Relaxed point defects in InSiTe3 (R-3)

Each is one defect in a periodic cell, named by the atoms that it adds and removes. Nearby atoms may have rearranged, and its site needn't be the most stable one. Unless it was free, the lattice is the bulk crystal's, which may come from another functional.

Te in place of one In atom (In9Si10Te31, charge +1), relaxed in r2SCAN+rVV10:
50
Lattice="0 -8.1709 -7.2174 10.6143 -6.1281 0 -3.5381 -10.2136 7.2174" pbc="T T T"
Te 8.262 -14.239 -5.541
Te 4.734 -12.274 -5.528
Te 1.13 -10.269 -5.55
Si 7.092 -16.348 -4.804
Si 3.54 -10.194 -4.766
In 3.518 -14.311 -3.646
In -0.003 -12.318 -3.626
In 7.037 -12.231 -3.613
Te 0.007 -8.167 -3.588
In 3.597 -6.109 -3.538
Si 7.056 -16.32 -2.489
Si 3.528 -10.241 -2.456
Si 0.017 -4.092 -2.434
Te 5.89 -18.417 -1.751
Te 2.413 -16.337 -1.74
Te -1.226 -14.285 -1.732
Te 5.836 -14.259 -1.727
Te 2.331 -12.319 -1.729
Te 9.374 -12.277 -1.662
Te -1.154 -10.267 -1.693
Te 5.93 -10.202 -1.707
Te 9.404 -8.161 -1.678
Te 5.947 -6.161 -1.656
Te 2.418 -4.077 -1.694
Te 2.379 -8.133 -1.629
Te 4.659 -20.422 1.724
Te 1.19 -18.312 1.745
Te 4.759 -16.372 1.72
Te -2.253 -16.342 1.702
Te 1.134 -14.315 1.736
Te 8.195 -14.322 1.69
Te -2.36 -12.227 1.744
Te 4.724 -12.213 1.708
Te 1.21 -10.253 1.676
Te 8.288 -10.261 1.683
Te 4.682 -8.149 1.653
Te 1.176 -6.102 1.684
Si -0.016 -8.19 2.424
Si 7.058 -20.438 2.475
Si 3.543 -14.298 2.469
In 3.553 -18.368 3.621
In 7.07 -16.329 3.634
In 7.064 -12.27 3.578
In 0.01 -12.246 3.596
In 3.533 -10.204 3.582
Si 0.007 -8.18 4.737
Si 3.553 -14.271 4.784
Te 5.962 -14.279 5.514
Te 2.322 -12.204 5.517
Te -1.184 -10.259 5.493
